Relaxed structures from a DFT study of N on As's site next to a vacancy of As in GaAs (F-43m)

They can include metastable forms, forms that only their symmetry keeps from distorting, and reference structures, such as a clean host or a free molecule. Many lattices were held, and may come from another functional. Learned potentials proposed many of the starting structures, and made any amorphous part.

A supercell with the defect (106 As, 108 Ga and 1 N atoms, charge -1), relaxed in r2SCAN:
215
Lattice="0 0 -17.0037 17.0042 0 0 0 -17.0043 0" pbc="T T T"
Ga 8.473 -14.192 -16.996
Ga 14.16 -14.182 -16.999
Ga 16.99 -11.356 -16.996
Ga 5.658 -11.34 -17.001
Ga 11.329 -11.323 -17.002
Ga 2.8 -8.554 -16.963
Ga 14.197 -8.463 -17.002
Ga 11.318 -0.028 -16.997
Ga 5.519 -0.117 -16.747
As 6.767 -4.238 -15.837
As 1.678 -4.103 -15.768
As 1.499 -15.657 -15.586
As 12.745 -15.607 -15.584
As 4.25 -12.758 -15.578
As 9.909 -12.759 -15.584
As 15.6 -12.794 -15.575
As 1.391 -9.961 -15.559
As 7.08 -9.922 -15.588
As 12.757 -9.892 -15.589
As 4.223 -7.085 -15.635
As 9.859 -7.04 -15.605
As 15.649 -7.028 -15.606
As 12.751 -4.246 -15.592
As 9.877 -1.441 -15.592
As 15.612 -1.42 -15.595
N 4.318 -1.322 -15.602
As 7.045 -15.595 -15.545
Ga 5.453 -2.608 -14.469
Ga 3.086 -0.205 -14.419
Ga 8.313 -5.592 -14.308
Ga 0.128 -2.844 -14.273
Ga 8.494 -17.001 -14.16
Ga 0.052 -14.225 -14.166
Ga 11.335 -14.176 -14.17
Ga 2.837 -11.351 -14.156
Ga 8.502 -11.328 -14.167
Ga 14.178 -11.337 -14.174
Ga 0.004 -8.485 -14.172
Ga 5.651 -8.483 -14.207
Ga 11.312 -8.459 -14.182
Ga 2.833 -5.626 -14.236
Ga 14.197 -5.648 -14.186
Ga 11.315 -2.835 -14.182
Ga 14.179 -0.023 -14.173
Ga 5.677 -14.15 -14.136
As 4.252 -4.157 -12.87
As 1.529 -1.416 -12.861
As 7 -1.434 -12.863
As 4.258 -15.657 -12.831
As 15.597 -15.604 -12.757
As 12.755 -12.753 -12.756
As 4.248 -9.906 -12.761
As 9.917 -9.9 -12.757
As 15.587 -9.908 -12.755
As 1.43 -7.051 -12.783
As 7.054 -7.056 -12.791
As 12.756 -7.059 -12.769
As 9.836 -4.256 -12.833
As 15.648 -4.224 -12.81
As 12.747 -1.428 -12.754
As 9.919 -15.589 -12.748
As 1.421 -12.769 -12.743
As 7.091 -12.732 -12.73
Ga 2.84 -14.232 -11.374
Ga 2.838 -8.469 -11.354
Ga 8.49 -8.466 -11.355
Ga 0.011 -5.653 -11.353
Ga 5.652 -5.594 -11.406
Ga 11.301 -5.644 -11.374
Ga 2.842 -2.844 -11.366
Ga 8.439 -2.837 -11.405
Ga 14.198 -2.837 -11.356
Ga 0.067 -0.022 -11.399
Ga 5.669 -0.016 -11.367
Ga 8.5 -14.174 -11.327
Ga 14.178 -14.176 -11.341
Ga 0.004 -11.33 -11.336
Ga 5.662 -11.315 -11.327
Ga 11.335 -11.328 -11.341
Ga 14.164 -8.486 -11.34
Ga 11.331 -0.01 -11.331
As 1.432 -15.618 -9.919
As 7.081 -15.611 -9.926
As 12.756 -15.593 -9.921
As 4.251 -12.784 -9.946
As 15.59 -12.753 -9.92
As 9.92 -12.75 -9.919
As 1.423 -9.898 -9.928
As 7.08 -9.884 -9.917
As 12.753 -9.911 -9.922
As 9.911 -7.062 -9.923
As 15.591 -7.068 -9.925
As 4.256 -7.036 -9.95
As 1.427 -4.245 -9.922
As 7.07 -4.238 -9.927
As 12.747 -4.245 -9.923
As 4.252 -1.425 -9.928
As 9.879 -1.435 -9.949
As 15.631 -1.425 -9.945
Ga 0.007 -14.184 -8.512
Ga 5.662 -14.197 -8.508
Ga 11.337 -14.174 -8.5
Ga 2.839 -11.338 -8.527
Ga 8.499 -11.323 -8.509
Ga 14.172 -11.331 -8.503
Ga 0.005 -8.479 -8.497
Ga 5.665 -8.455 -8.497
Ga 11.337 -8.485 -8.509
Ga 14.192 -5.651 -8.48
Ga 2.85 -5.649 -8.49
Ga 8.489 -5.648 -8.491
Ga 0.019 -2.839 -8.483
Ga 5.65 -2.836 -8.486
Ga 11.297 -2.837 -8.487
Ga 2.845 -0.032 -8.482
Ga 8.489 -0.024 -8.491
Ga 14.186 -0.014 -8.518
As 4.251 -15.606 -7.065
As 9.919 -15.602 -7.086
As 15.59 -15.598 -7.087
As 7.086 -12.768 -7.103
As 12.754 -12.752 -7.085
As 1.418 -12.748 -7.1
As 4.258 -9.922 -7.094
As 9.921 -9.909 -7.09
As 15.587 -9.906 -7.087
As 1.436 -7.074 -7.069
As 12.749 -7.067 -7.082
As 7.073 -7.045 -7.054
As 7.064 -1.428 -7.052
As 12.759 -1.43 -7.083
As 15.651 -4.266 -7.026
As 4.253 -4.247 -7.046
As 9.851 -4.223 -7.022
As 1.437 -1.446 -7.042
Ga 2.832 -14.162 -5.675
Ga 8.504 -14.177 -5.669
Ga 14.166 -14.181 -5.669
Ga 5.669 -11.368 -5.675
Ga 11.341 -11.325 -5.668
Ga 17 -11.334 -5.675
Ga 2.839 -8.508 -5.657
Ga 8.501 -8.491 -5.672
Ga 14.178 -8.477 -5.665
Ga 11.318 -5.653 -5.659
Ga 0.004 -0.011 -5.659
Ga 11.32 -0.025 -5.654
Ga 5.675 -5.63 -5.577
Ga 2.843 -2.861 -5.573
Ga 14.202 -2.84 -5.646
Ga 5.658 -0.023 -5.614
Ga 0.123 -5.649 -5.547
Ga 8.37 -2.854 -5.528
As 1.387 -15.544 -4.265
As 9.935 -12.765 -4.254
As 15.57 -12.74 -4.255
As 7.113 -9.969 -4.28
As 1.42 -9.93 -4.251
As 7.082 -15.583 -4.239
As 12.761 -15.614 -4.246
As 4.256 -12.782 -4.229
As 12.746 -9.892 -4.249
As 4.279 -7.125 -4.231
As 9.886 -7.053 -4.242
As 15.608 -7.073 -4.235
As 12.753 -4.245 -4.242
As 15.648 -1.452 -4.211
As 4.219 -1.403 -4.163
As 9.876 -1.421 -4.21
As 1.64 -4.34 -4.027
As 6.854 -4.148 -4.006
Ga 5.708 -8.562 -2.871
Ga 8.459 -16.992 -2.786
Ga 2.775 -16.946 -2.833
Ga 5.663 -14.215 -2.778
Ga 11.349 -14.184 -2.828
Ga 16.983 -14.149 -2.834
Ga 8.517 -11.358 -2.834
Ga 2.841 -11.345 -2.827
Ga 14.162 -11.313 -2.831
Ga 0.028 -8.493 -2.829
Ga 11.317 -8.473 -2.831
Ga 14.19 -5.651 -2.818
Ga 8.416 -5.641 -2.841
Ga 0.128 -2.857 -2.779
Ga 11.318 -2.84 -2.817
Ga 14.195 -0.027 -2.828
Ga 3.264 -5.74 -2.438
Ga 5.234 -2.711 -2.289
As 9.918 -15.587 -1.403
As 15.584 -15.583 -1.416
As 1.412 -12.754 -1.415
As 7.083 -12.757 -1.41
As 12.752 -12.746 -1.411
As 4.25 -9.925 -1.416
As 9.908 -9.909 -1.417
As 15.595 -9.909 -1.41
As 1.464 -7.103 -1.398
As 7.043 -7.105 -1.44
As 12.752 -7.068 -1.413
As 9.879 -4.249 -1.419
As 15.628 -4.24 -1.408
As 12.754 -1.426 -1.413
As 4.248 -15.649 -1.339
As 1.492 -1.381 -1.344
As 7.018 -1.342 -1.302
Ga 5.234 -5.701 -0.455
Ga 3.41 -2.488 -0.098
Ga 0.015 -16.988 -0.003
Ga 2.832 -14.175 -0.002
Ga 8.468 -8.49 -0.008
Ga 0.126 -5.597 -0.009
Ga 11.313 -5.648 -0.008
Ga 8.42 -2.855 -0.006
Ga 14.189 -2.836 -0.001
